Relaxed structures from a DFT study of the etch step (*O)SiCl3 + HCl(g) + H2O(g) → *OH + H2O(g) + SiCl4(g) (HCl breaking the last Si-O back bond, with H2O as the proton's relay; once the site has reacted with 1 HCl) on α-quartz SiO2(0001) with 9.7 geminal silanols per nm²

They can include metastable forms, forms that only their symmetry keeps from distorting, and reference structures, such as a clean host or a free molecule. Many lattices were held, and may come from another functional. Learned potentials proposed many of the starting structures, and made any amorphous part.

A slab (4 Cl, 30 H, 83 O and 35 Si atoms), relaxed in r2SCAN+rVV10 with the first 56 atoms held:
152
Lattice="12.8783 0 0 -6.4392 11.153 0 0 0 30" pbc="T T F"
O 4.898 0.035 6
H 0.004 0.703 6.009
O 0.299 1.628 6
H 8.283 2.296 6.009
O 8.578 3.221 6
H 3.683 3.89 6.009
O 3.978 4.815 6
H -0.916 5.483 6.009
O -0.621 6.408 6
H 7.363 7.076 6.009
O 7.658 8.001 6
H 2.764 8.669 6.009
O 3.058 9.595 6
H -1.836 10.263 6.009
H 6.634 0.006 6.192
H 2.035 1.599 6.192
H 10.314 3.192 6.192
H 5.714 4.786 6.192
H 1.115 6.379 6.192
H -3.484 7.972 6.192
H 4.794 9.565 6.192
O 7.541 0.274 6.441
O 2.942 1.867 6.441
O -1.658 3.46 6.441
O 6.621 5.053 6.441
O 2.022 6.647 6.441
O -2.578 8.24 6.441
O 5.701 9.833 6.441
Si 4.106 0.968 7.098
Si -0.493 2.562 7.098
Si 7.786 4.155 7.098
Si 3.187 5.748 7.098
Si -1.413 7.341 7.098
Si 6.866 8.935 7.098
Si 2.267 10.528 7.098
O 9.677 0.513 7.697
O 5.077 2.107 7.697
O 0.478 3.7 7.697
O 8.757 5.293 7.697
O 4.157 6.887 7.697
O -0.442 8.48 7.697
O -5.042 10.073 7.697
O -0.869 1.538 8.291
O 7.41 3.131 8.291
O 2.81 4.724 8.291
O -1.789 6.317 8.291
O 6.49 7.911 8.291
O 1.891 9.504 8.291
O -2.709 11.097 8.291
Si 10.744 0.739 8.89
Si 6.144 2.333 8.89
Si 1.545 3.926 8.89
Si -3.054 5.519 8.89
Si 5.225 7.113 8.89
Si 0.625 8.706 8.89
Si -3.974 10.299 8.89
O 4.809 10.459 9.424
O 6.566 0.906 9.513
O 10.312 4.1 9.477
O 5.689 5.69 9.472
O 1.125 7.298 9.487
O -3.49 8.88 9.478
O 2.059 2.547 9.573
O 1.797 0 10.084
O 10.056 1.56 10.092
O 5.472 3.172 10.097
O 0.844 4.782 10.075
O 9.139 6.361 10.095
O 4.509 7.929 10.079
O -0.072 9.538 10.097
Si 4.434 9.441 10.614
Si 10.011 3.061 10.679
Si 5.417 4.666 10.691
Si 0.839 6.268 10.699
Si -3.773 7.859 10.695
Si -0.147 11.025 10.729
Si 1.778 1.468 10.758
O 2.953 9.712 11.175
O 8.538 3.291 11.297
O 0.296 1.69 11.371
O 3.968 4.848 11.378
O -0.602 6.535 11.378
O 7.646 8.117 11.354
O 4.864 0.047 11.466
O -1.757 3.273 11.831
O 6.569 4.949 11.79
O 1.978 6.48 11.829
O -2.641 8.096 11.828
O 5.498 9.655 11.803
O 7.43 0.124 11.855
O 2.858 1.593 11.969
Si 7.872 4.245 12.419
Si 6.839 9.031 12.415
Si 2.338 10.583 12.389
Si -0.445 2.6 12.482
Si 3.255 5.764 12.506
Si -1.322 7.444 12.504
Si 4.174 0.928 12.65
O -5.003 10.216 12.839
O 9.85 0.515 12.895
O 8.972 5.314 12.915
O 0.564 3.747 12.99
O 4.332 6.838 13.037
O 5.213 2.082 13.114
O -0.297 8.55 13.08
O 2.03 9.626 13.646
H -5.293 10.779 13.578
O 7.429 3.42 13.722
H -3.81 9.296 13.663
O -0.873 1.708 13.764
O 2.771 4.903 13.787
O -1.767 6.562 13.78
O 6.461 8.219 13.753
O 3.842 0.051 13.968
Si 10.671 0.914 14.237
Si -3.034 5.671 14.237
Si 6.226 2.515 14.301
Si 1.468 4.09 14.293
Si 5.261 7.273 14.293
Si 0.775 8.832 14.27
O -3.292 9.027 14.464
H -3.644 8.166 14.869
O 7.071 1.313 14.982
O 2.079 2.8 15.049
O -2.349 4.452 15.028
O 6.085 6.079 15.009
O 1.426 7.539 14.979
O 9.75 1.942 15.108
H 10.146 3.546 15.138
H 0.978 6.675 15.143
O 4.763 10.855 15.15
H 6.721 0.437 15.246
H 8.792 1.721 15.153
H 5.723 5.181 15.197
H 7.936 6.428 15.197
O 8.894 6.64 15.167
H 4.463 9.924 15.181
O 5.427 3.52 15.319
H -0.39 4.849 15.29
O 0.567 5.045 15.272
H 3.374 7.903 15.305
O 4.319 8.146 15.303
O 0.131 9.869 15.356
Si -2.983 10.538 15.434
H 4.574 3.19 15.638
H 1.527 2.311 15.675
Cl -4.987 10.868 15.876
H -0.408 9.513 16.084
Cl 4.31 0.961 16.589
H 11.891 1.066 16.816
Cl -2.318 9.127 16.925
Cl -0.573 2.2 17.269

A slab (4 Cl, 30 H, 83 O and 35 Si atoms), relaxed in r2SCAN+rVV10 with the first 56 atoms held:
152
Lattice="12.8783 0 0 -6.4392 11.153 0 0 0 30" pbc="T T F"
O 4.898 0.035 6
H 0.004 0.703 6.009
O 0.299 1.628 6
H 8.283 2.296 6.009
O 8.578 3.221 6
H 3.683 3.89 6.009
O 3.978 4.815 6
H -0.916 5.483 6.009
O -0.621 6.408 6
H 7.363 7.076 6.009
O 7.658 8.001 6
H 2.764 8.669 6.009
O 3.058 9.595 6
H -1.836 10.263 6.009
H 6.634 0.006 6.192
H 2.035 1.599 6.192
H 10.314 3.192 6.192
H 5.714 4.786 6.192
H 1.115 6.379 6.192
H -3.484 7.972 6.192
H 4.794 9.565 6.192
O 7.541 0.274 6.441
O 2.942 1.867 6.441
O -1.658 3.46 6.441
O 6.621 5.053 6.441
O 2.022 6.647 6.441
O -2.578 8.24 6.441
O 5.701 9.833 6.441
Si 4.106 0.968 7.098
Si -0.493 2.562 7.098
Si 7.786 4.155 7.098
Si 3.187 5.748 7.098
Si -1.413 7.341 7.098
Si 6.866 8.935 7.098
Si 2.267 10.528 7.098
O 9.677 0.513 7.697
O 5.077 2.107 7.697
O 0.478 3.7 7.697
O 8.757 5.293 7.697
O 4.157 6.887 7.697
O -0.442 8.48 7.697
O -5.042 10.073 7.697
O -0.869 1.538 8.291
O 7.41 3.131 8.291
O 2.81 4.724 8.291
O -1.789 6.317 8.291
O 6.49 7.911 8.291
O 1.891 9.504 8.291
O -2.709 11.097 8.291
Si 10.744 0.739 8.89
Si 6.144 2.333 8.89
Si 1.545 3.926 8.89
Si -3.054 5.519 8.89
Si 5.225 7.113 8.89
Si 0.625 8.706 8.89
Si -3.974 10.299 8.89
O 6.657 0.913 9.456
O 2.039 2.519 9.511
O 10.288 4.106 9.503
O 5.7 5.693 9.487
O 1.106 7.29 9.491
O -3.48 8.885 9.478
O 4.78 10.472 9.489
O 10.05 1.574 10.086
O 5.471 3.16 10.101
O 0.854 4.761 10.088
O 9.138 6.381 10.095
O 4.518 7.936 10.083
O -0.067 9.537 10.086
O -4.664 11.133 10.089
Si 1.74 1.47 10.71
Si 9.993 3.062 10.701
Si 5.415 4.657 10.694
Si 0.825 6.252 10.697
Si -3.752 7.879 10.71
Si 4.443 9.43 10.677
Si -0.125 11.042 10.659
O 4.835 0.143 11.23
O 0.26 1.699 11.325
O 2.96 9.652 11.28
O 8.533 3.269 11.36
O 3.952 4.85 11.35
O -0.629 6.461 11.368
O 7.713 8.205 11.429
O 7.402 0.101 11.841
O -1.764 3.286 11.846
O 6.543 4.904 11.828
O 1.955 6.468 11.834
O -2.605 8.1 11.828
O 2.829 1.649 11.892
O 5.522 9.624 11.86
Si 2.293 10.57 12.434
Si 4.151 0.919 12.482
Si -0.449 2.594 12.467
Si 7.827 4.19 12.489
Si 3.247 5.761 12.485
Si -1.32 7.395 12.492
Si 6.87 9.039 12.524
O 9.812 0.518 12.904
O 5.201 2.015 13.037
O 0.593 3.696 13.006
O 8.903 5.274 13.013
O 4.313 6.841 13.016
O -0.249 8.468 13.03
O -5.119 10.286 13.094
H -3.409 10.552 13.627
O -0.871 1.679 13.737
H -5.618 10.877 13.674
O -2.594 11.077 13.713
O 7.363 3.339 13.777
O 2.799 4.885 13.77
O -1.79 6.544 13.784
O 6.479 8.114 13.784
O 1.937 9.721 13.761
Si 10.692 0.86 14.217
Si 6.136 2.415 14.293
Si 1.516 4.054 14.289
Si -3.01 5.601 14.27
Si 5.24 7.215 14.295
Si 0.703 8.822 14.295
O -2.236 4.353 14.943
O 6.923 1.202 15.02
O 2.194 2.779 15.039
O 5.987 5.975 15.016
O 1.453 7.557 14.976
O 4.908 10.762 15.008
H 10.225 3.484 15.141
H 4.532 9.863 15.141
H 6.543 0.315 15.208
H 8.83 1.619 15.213
O 9.788 1.816 15.186
H 5.583 5.102 15.201
H 1.02 6.702 15.183
H 4.275 3.129 15.311
O 5.227 3.328 15.307
H -0.343 4.783 15.282
O 0.615 4.979 15.292
H 8.026 6.394 15.311
H 3.36 7.908 15.291
O 4.313 8.126 15.295
O -0.146 9.731 15.348
O 8.996 6.469 15.35
H -1.085 9.488 15.476
H 1.652 2.287 15.676
H -3.145 7.959 15.676
O -2.757 8.834 15.936
H 12.305 0.612 16.425
Cl 7.356 9.328 16.945
Cl -0.119 1.645 17.071
Cl 3.466 0.331 17.18
Si -3.515 9.535 17.182
Cl -2.989 8.702 18.948

A slab (4 Cl, 30 H, 83 O and 35 Si atoms), relaxed in r2SCAN+rVV10 with the first 56 atoms held:
152
Lattice="12.8783 0 0 -6.4392 11.153 0 0 0 30" pbc="T T F"
O 4.898 0.035 6
H 0.004 0.703 6.009
O 0.299 1.628 6
H 8.283 2.296 6.009
O 8.578 3.221 6
H 3.683 3.89 6.009
O 3.978 4.815 6
H -0.916 5.483 6.009
O -0.621 6.408 6
H 7.363 7.076 6.009
O 7.658 8.001 6
H 2.764 8.669 6.009
O 3.058 9.595 6
H -1.836 10.263 6.009
H 6.634 0.006 6.192
H 2.035 1.599 6.192
H 10.314 3.192 6.192
H 5.714 4.786 6.192
H 1.115 6.379 6.192
H -3.484 7.972 6.192
H 4.794 9.565 6.192
O 7.541 0.274 6.441
O 2.942 1.867 6.441
O -1.658 3.46 6.441
O 6.621 5.053 6.441
O 2.022 6.647 6.441
O -2.578 8.24 6.441
O 5.701 9.833 6.441
Si 4.106 0.968 7.098
Si -0.493 2.562 7.098
Si 7.786 4.155 7.098
Si 3.187 5.748 7.098
Si -1.413 7.341 7.098
Si 6.866 8.935 7.098
Si 2.267 10.528 7.098
O 9.677 0.513 7.697
O 5.077 2.107 7.697
O 0.478 3.7 7.697
O 8.757 5.293 7.697
O 4.157 6.887 7.697
O -0.442 8.48 7.697
O -5.042 10.073 7.697
O -0.869 1.538 8.291
O 7.41 3.131 8.291
O 2.81 4.724 8.291
O -1.789 6.317 8.291
O 6.49 7.911 8.291
O 1.891 9.504 8.291
O -2.709 11.097 8.291
Si 10.744 0.739 8.89
Si 6.144 2.333 8.89
Si 1.545 3.926 8.89
Si -3.054 5.519 8.89
Si 5.225 7.113 8.89
Si 0.625 8.706 8.89
Si -3.974 10.299 8.89
O 6.66 0.91 9.444
O 2.048 2.526 9.533
O 10.299 4.109 9.503
O 5.691 5.69 9.486
O 1.089 7.285 9.488
O -3.498 8.879 9.475
O 4.79 10.471 9.473
O 10.06 1.575 10.089
O 5.472 3.154 10.106
O 0.852 4.758 10.087
O 9.129 6.376 10.092
O 4.518 7.942 10.081
O -0.064 9.538 10.085
O -4.65 11.137 10.096
Si -0.114 11.044 10.65
Si 1.755 1.469 10.729
Si 10.015 3.064 10.706
Si 5.415 4.655 10.695
Si 0.816 6.247 10.695
Si -3.765 7.873 10.708
Si 4.462 9.44 10.674
O 4.847 0.146 11.226
O 2.99 9.693 11.288
O 0.28 1.695 11.35
O 8.55 3.273 11.354
O 3.954 4.842 11.361
O -0.637 6.427 11.38
O 7.71 8.188 11.449
O 7.404 0.116 11.832
O -1.736 3.288 11.845
O 6.552 4.904 11.817
O 1.96 6.484 11.814
O -2.601 8.104 11.804
O 5.555 9.642 11.838
O 2.847 1.625 11.921
Si 2.311 10.617 12.43
Si 4.175 0.896 12.494
Si -0.434 2.59 12.491
Si 7.843 4.2 12.476
Si 3.255 5.79 12.472
Si -1.327 7.391 12.478
Si 6.874 9.043 12.54
O 9.774 0.61 12.908
O 0.621 3.688 13.025
O 8.921 5.288 12.988
O 4.334 6.87 12.976
O -0.233 8.47 12.961
O 5.227 1.957 13.101
O -5.084 10.26 13.124
H -3.41 10.501 13.565
O 1.938 9.743 13.74
O -2.568 10.988 13.693
O -0.869 1.701 13.77
O 7.379 3.355 13.768
O 2.794 4.967 13.786
O -1.816 6.598 13.801
O 6.454 8.15 13.815
H -5.493 10.7 13.892
Si 10.697 0.858 14.227
Si 0.657 8.893 14.246
Si 6.166 2.442 14.326
Si 1.546 4.077 14.297
Si -3.037 5.645 14.273
Si 5.223 7.219 14.291
H -1.187 10.028 14.78
O 4.871 10.679 14.864
O 2.327 2.838 15.004
O -2.269 4.405 14.97
O 6.006 5.974 14.973
O 6.968 1.276 15.114
O 1.356 7.679 15.058
H 4.435 9.841 15.103
O 9.839 1.811 15.247
H 10.21 3.524 15.152
H 5.599 5.107 15.188
H 7.927 6.332 15.243
O -0.308 9.848 15.165
H 6.613 0.375 15.272
H 8.881 1.627 15.296
H 4.281 3.186 15.283
O 5.237 3.376 15.299
H -0.328 4.782 15.297
O 0.629 4.971 15.313
O 8.89 6.5 15.302
H 0.924 6.825 15.254
H 3.304 7.847 15.285
O 4.259 8.046 15.317
H 1.89 2.073 15.406
H -3.575 8.045 15.751
O -3.188 8.88 16.138
H -4.22 10.233 16.132
Cl 1.29 0.018 16.248
Cl -1.056 7.217 17.461
Si -2.483 8.65 17.591
Cl -1.702 10.424 18.147
Cl -3.859 8.059 18.952

A slab (4 Cl, 30 H, 83 O and 35 Si atoms), relaxed in r2SCAN+rVV10 with the first 56 atoms held:
152
Lattice="12.8783 0 0 -6.4392 11.153 0 0 0 30" pbc="T T F"
O 4.898 0.035 6
H 0.004 0.703 6.009
O 0.299 1.628 6
H 8.283 2.296 6.009
O 8.578 3.221 6
H 3.683 3.89 6.009
O 3.978 4.815 6
H -0.916 5.483 6.009
O -0.621 6.408 6
H 7.363 7.076 6.009
O 7.658 8.001 6
H 2.764 8.669 6.009
O 3.058 9.595 6
H -1.836 10.263 6.009
H 6.634 0.006 6.192
H 2.035 1.599 6.192
H 10.314 3.192 6.192
H 5.714 4.786 6.192
H 1.115 6.379 6.192
H -3.484 7.972 6.192
H 4.794 9.565 6.192
O 7.541 0.274 6.441
O 2.942 1.867 6.441
O -1.658 3.46 6.441
O 6.621 5.053 6.441
O 2.022 6.647 6.441
O -2.578 8.24 6.441
O 5.701 9.833 6.441
Si 4.106 0.968 7.098
Si -0.493 2.562 7.098
Si 7.786 4.155 7.098
Si 3.187 5.748 7.098
Si -1.413 7.341 7.098
Si 6.866 8.935 7.098
Si 2.267 10.528 7.098
O 9.677 0.513 7.697
O 5.077 2.107 7.697
O 0.478 3.7 7.697
O 8.757 5.293 7.697
O 4.157 6.887 7.697
O -0.442 8.48 7.697
O -5.042 10.073 7.697
O -0.869 1.538 8.291
O 7.41 3.131 8.291
O 2.81 4.724 8.291
O -1.789 6.317 8.291
O 6.49 7.911 8.291
O 1.891 9.504 8.291
O -2.709 11.097 8.291
Si 10.744 0.739 8.89
Si 6.144 2.333 8.89
Si 1.545 3.926 8.89
Si -3.054 5.519 8.89
Si 5.225 7.113 8.89
Si 0.625 8.706 8.89
Si -3.974 10.299 8.89
O 6.665 0.912 9.445
O 2.053 2.53 9.536
O 10.302 4.112 9.508
O 5.693 5.691 9.484
O 1.077 7.285 9.497
O -3.507 8.88 9.483
O 4.8 10.469 9.464
O 10.068 1.574 10.092
O 5.472 3.154 10.106
O 0.854 4.76 10.09
O 9.125 6.376 10.092
O 4.509 7.939 10.077
O -0.069 9.539 10.081
O -4.648 11.14 10.095
Si -0.122 11.045 10.647
Si 1.761 1.472 10.732
Si 10.023 3.063 10.709
Si 5.417 4.654 10.692
Si 0.815 6.247 10.707
Si -3.768 7.87 10.714
Si 4.448 9.44 10.657
O 4.838 0.158 11.21
O 0.284 1.697 11.35
O 8.553 3.263 11.348
O 2.974 9.712 11.25
O 3.959 4.843 11.362
O -0.63 6.419 11.416
O 7.706 8.18 11.466
O 7.382 0.105 11.843
O -1.729 3.289 11.849
O 6.559 4.905 11.809
O 1.971 6.491 11.812
O -2.6 8.098 11.807
O 5.528 9.628 11.838
O 2.847 1.623 11.931
Si 2.303 10.616 12.414
Si 4.173 0.881 12.499
Si -0.428 2.584 12.499
Si 7.844 4.191 12.466
Si 3.262 5.792 12.472
Si -1.333 7.391 12.501
Si 6.855 9.053 12.53
O 9.749 0.624 12.89
O 8.929 5.274 12.975
O 4.356 6.871 12.966
O -0.242 8.464 12.994
O 5.227 1.928 13.126
O 0.628 3.669 13.052
O -5.105 10.278 13.094
H -3.43 10.487 13.542
O 1.977 9.703 13.709
O -2.573 10.943 13.665
O -0.875 1.669 13.754
O 7.374 3.357 13.76
O 2.8 4.975 13.785
O -1.854 6.617 13.828
O 6.456 8.183 13.845
H -5.518 10.824 13.79
Si 10.678 0.849 14.211
Si 6.171 2.438 14.337
Si 1.563 4.076 14.315
Si -3.045 5.62 14.273
Si 5.227 7.211 14.293
Si 0.687 8.888 14.252
O 4.822 10.64 14.813
O 6.041 5.964 14.943
H -1.126 10.041 14.864
O 2.35 2.856 15.037
O -2.271 4.389 14.968
O 6.995 1.297 15.134
H 10.217 3.502 15.148
O 1.371 7.668 15.067
H 4.354 9.839 15.096
O 9.837 1.806 15.238
H 5.631 5.094 15.161
H 7.858 6.17 15.218
O -0.214 9.893 15.17
H 6.659 0.387 15.294
H 8.875 1.631 15.295
H 4.299 3.186 15.325
O 5.251 3.398 15.292
H -0.309 4.784 15.315
O 0.643 4.99 15.312
O 8.811 6.415 15.304
H 0.941 6.811 15.259
H 3.303 7.795 15.307
O 4.259 7.992 15.341
H -5.082 9.106 15.286
H 1.922 2.099 15.475
H -4.057 7.837 15.648
O -4.252 8.864 15.739
Cl 1.154 0.148 16.155
Cl 4.078 0.305 17.063
Si -3.717 9.895 17.087
Cl -2.25 8.397 17.446
Cl -4.814 9.67 18.788

A slab (4 Cl, 30 H, 83 O and 35 Si atoms), relaxed in r2SCAN+rVV10 with the first 56 atoms held:
152
Lattice="12.8783 0 0 -6.4392 11.153 0 0 0 30" pbc="T T F"
O 4.898 0.035 6
H 0.004 0.703 6.009
O 0.299 1.628 6
H 8.283 2.296 6.009
O 8.578 3.221 6
H 3.683 3.89 6.009
O 3.978 4.815 6
H -0.916 5.483 6.009
O -0.621 6.408 6
H 7.363 7.076 6.009
O 7.658 8.001 6
H 2.764 8.669 6.009
O 3.058 9.595 6
H -1.836 10.263 6.009
H 6.634 0.006 6.192
H 2.035 1.599 6.192
H 10.314 3.192 6.192
H 5.714 4.786 6.192
H 1.115 6.379 6.192
H -3.484 7.972 6.192
H 4.794 9.565 6.192
O 7.541 0.274 6.441
O 2.942 1.867 6.441
O -1.658 3.46 6.441
O 6.621 5.053 6.441
O 2.022 6.647 6.441
O -2.578 8.24 6.441
O 5.701 9.833 6.441
Si 4.106 0.968 7.098
Si -0.493 2.562 7.098
Si 7.786 4.155 7.098
Si 3.187 5.748 7.098
Si -1.413 7.341 7.098
Si 6.866 8.935 7.098
Si 2.267 10.528 7.098
O 9.677 0.513 7.697
O 5.077 2.107 7.697
O 0.478 3.7 7.697
O 8.757 5.293 7.697
O 4.157 6.887 7.697
O -0.442 8.48 7.697
O -5.042 10.073 7.697
O -0.869 1.538 8.291
O 7.41 3.131 8.291
O 2.81 4.724 8.291
O -1.789 6.317 8.291
O 6.49 7.911 8.291
O 1.891 9.504 8.291
O -2.709 11.097 8.291
Si 10.744 0.739 8.89
Si 6.144 2.333 8.89
Si 1.545 3.926 8.89
Si -3.054 5.519 8.89
Si 5.225 7.113 8.89
Si 0.625 8.706 8.89
Si -3.974 10.299 8.89
O 4.819 10.467 9.444
O 6.567 0.903 9.507
O 2.042 2.534 9.544
O 10.318 4.109 9.497
O 5.71 5.694 9.468
O 1.094 7.286 9.476
O -3.492 8.886 9.49
O 10.067 1.568 10.094
O 5.479 3.17 10.098
O 0.855 4.775 10.091
O 9.142 6.373 10.092
O 4.503 7.932 10.072
O -0.077 9.529 10.095
O -4.654 11.15 10.077
Si 4.452 9.439 10.632
Si 1.751 1.466 10.732
Si 10.033 3.063 10.699
Si 5.443 4.667 10.684
Si 0.832 6.268 10.701
Si -3.761 7.868 10.716
Si -0.163 11.016 10.712
O 2.962 9.726 11.174
O 8.561 3.275 11.327
O 3.983 4.855 11.347
O 4.83 0.038 11.42
O 0.279 1.677 11.361
O -0.583 6.502 11.44
O 7.673 8.134 11.403
O -1.723 3.269 11.848
O 6.588 4.935 11.792
O 2.007 6.52 11.786
O -2.608 8.1 11.824
O 5.499 9.616 11.839
O 7.391 0.102 11.86
O 2.847 1.643 11.921
Si 7.888 4.237 12.441
Si 3.291 5.814 12.445
Si 2.312 10.578 12.381
Si -0.433 2.564 12.509
Si -1.332 7.43 12.542
Si 6.881 9.058 12.469
Si 4.157 0.962 12.566
O 9.786 0.55 12.892
O 8.996 5.296 12.933
O 4.388 6.88 12.95
O -5.047 10.302 12.861
O 5.229 2.076 13.037
O 0.65 3.626 13.058
O -0.301 8.542 13.109
H -5.415 10.901 13.525
O 2.033 9.611 13.638
O 7.423 3.401 13.737
O 2.814 4.987 13.748
O -0.878 1.623 13.759
O -1.809 6.579 13.824
O 6.472 8.235 13.806
O 3.79 0.122 13.915
Si 10.638 0.878 14.226
Si 5.298 7.22 14.25
Si 6.207 2.487 14.267
Si 1.571 4.119 14.293
Si -2.964 5.529 14.263
Si 0.773 8.827 14.289
O -2.039 4.284 14.758
H 4.432 9.809 14.848
O 6.088 5.986 14.922
O 7.016 1.267 14.958
O 1.491 7.541 14.966
O 2.37 2.947 15.096
H 10.392 3.475 15.093
H 5.691 5.113 15.136
O 4.612 10.732 15.102
H 6.664 0.374 15.166
H 8.836 1.718 15.244
O 9.8 1.886 15.193
H -0.34 4.815 15.189
H 1.036 6.699 15.193
H 3.329 7.768 15.18
O 5.328 3.418 15.287
O 0.621 5.013 15.272
H 8.012 6.112 15.3
O 4.282 7.988 15.295
H 4.376 3.226 15.351
O 0.051 9.799 15.378
Si -3.118 10.813 15.372
O 8.963 6.004 15.472
H 1.865 2.308 15.618
Cl -3.037 8.832 15.602
Cl 1.348 0.142 15.776
H 0.38 9.724 16.31
Cl 4.369 0.622 16.815
H 4.188 10.338 16.897
H 4.172 8.831 17.094
O 3.983 9.659 17.572
H 2.659 9.7 17.846
Cl 1.249 9.737 18.164

A slab (4 Cl, 30 H, 83 O and 35 Si atoms), relaxed in r2SCAN+rVV10 with the first 56 atoms held:
152
Lattice="12.8783 0 0 -6.4392 11.153 0 0 0 30" pbc="T T F"
O 4.898 0.035 6
H 0.004 0.703 6.009
O 0.299 1.628 6
H 8.283 2.296 6.009
O 8.578 3.221 6
H 3.683 3.89 6.009
O 3.978 4.815 6
H -0.916 5.483 6.009
O -0.621 6.408 6
H 7.363 7.076 6.009
O 7.658 8.001 6
H 2.764 8.669 6.009
O 3.058 9.595 6
H -1.836 10.263 6.009
H 6.634 0.006 6.192
H 2.035 1.599 6.192
H 10.314 3.192 6.192
H 5.714 4.786 6.192
H 1.115 6.379 6.192
H -3.484 7.972 6.192
H 4.794 9.565 6.192
O 7.541 0.274 6.441
O 2.942 1.867 6.441
O -1.658 3.46 6.441
O 6.621 5.053 6.441
O 2.022 6.647 6.441
O -2.578 8.24 6.441
O 5.701 9.833 6.441
Si 4.106 0.968 7.098
Si -0.493 2.562 7.098
Si 7.786 4.155 7.098
Si 3.187 5.748 7.098
Si -1.413 7.341 7.098
Si 6.866 8.935 7.098
Si 2.267 10.528 7.098
O 9.677 0.513 7.697
O 5.077 2.107 7.697
O 0.478 3.7 7.697
O 8.757 5.293 7.697
O 4.157 6.887 7.697
O -0.442 8.48 7.697
O -5.042 10.073 7.697
O -0.869 1.538 8.291
O 7.41 3.131 8.291
O 2.81 4.724 8.291
O -1.789 6.317 8.291
O 6.49 7.911 8.291
O 1.891 9.504 8.291
O -2.709 11.097 8.291
Si 10.744 0.739 8.89
Si 6.144 2.333 8.89
Si 1.545 3.926 8.89
Si -3.054 5.519 8.89
Si 5.225 7.113 8.89
Si 0.625 8.706 8.89
Si -3.974 10.299 8.89
O -3.443 8.886 9.448
O 6.565 0.908 9.519
O 2.021 2.526 9.545
O 10.322 4.115 9.512
O 5.707 5.692 9.46
O 1.099 7.29 9.483
O 4.8 10.469 9.469
O 10.06 1.57 10.088
O 5.473 3.179 10.097
O 0.87 4.78 10.098
O 9.13 6.37 10.079
O 4.505 7.93 10.077
O -0.086 9.53 10.088
O -4.654 11.14 10.081
Si 1.737 1.458 10.734
Si 10.028 3.06 10.704
Si 5.441 4.678 10.685
Si 0.837 6.274 10.71
Si -3.761 7.874 10.664
Si 4.431 9.432 10.651
Si -0.173 11.012 10.715
O 2.94 9.693 11.207
O 8.553 3.273 11.327
O 7.649 8.188 11.255
O 4.813 0.035 11.412
O 0.266 1.645 11.375
O 4 4.898 11.379
O -0.592 6.501 11.43
O 6.597 4.956 11.781
O 2.002 6.537 11.806
O -2.649 8.083 11.815
O 7.371 0.08 11.874
O 2.839 1.65 11.915
O -1.736 3.238 11.867
O 5.473 9.601 11.87
Si 7.884 4.242 12.436
Si 6.9 9.046 12.395
Si 2.276 10.535 12.415
Si -0.459 2.513 12.533
Si 3.285 5.838 12.483
Si -1.362 7.425 12.522
Si 4.14 0.955 12.561
O -5.044 10.295 12.81
O 9.747 0.505 12.931
O 8.998 5.291 12.933
O 5.219 2.055 13.048
O 4.359 6.905 13.043
O 0.625 3.565 13.096
O -0.355 8.559 13.075
H -5.439 10.913 13.438
O 7.397 3.416 13.728
O 2.778 4.976 13.749
O 6.62 8.103 13.675
O 1.959 9.573 13.669
O 11.962 1.552 13.767
O -1.82 6.586 13.819
O 3.745 0.113 13.899
Si 5.416 7.19 14.236
Si 10.576 0.864 14.273
Si 6.188 2.501 14.27
Si 1.54 4.115 14.31
Si -2.964 5.529 14.263
Si 0.652 8.86 14.306
O -2.035 4.286 14.754
O 6.143 5.93 14.925
O 7 1.32 15.012
H 4.551 9.836 14.982
O 2.349 2.968 15.144
H 10.386 3.473 15.077
H 5.716 5.06 15.116
H 6.666 0.403 15.176
H 8.786 1.789 15.229
O 9.752 1.947 15.168
H -0.386 4.793 15.174
H 0.838 6.705 15.225
O 1.201 7.618 15.168
H 4.34 3.257 15.331
O 5.293 3.447 15.266
O 0.571 5.017 15.26
H 8.009 6.066 15.303
O 4.574 8.069 15.334
O -0.062 9.949 15.297
O 4.411 10.762 15.254
Si -3.18 10.83 15.356
O 8.965 6.004 15.473
Cl -3.058 8.854 15.64
Cl 1.271 0.126 15.721
H 1.848 2.344 15.684
H 4.846 8.014 16.255
H -0.127 9.726 16.254
H 2.486 8.483 16.422
H 3.133 9.882 16.624
Cl 4.257 0.697 16.793
O 2.743 9.131 17.107
H 1.486 9.388 17.798
Cl 0.201 9.507 18.315
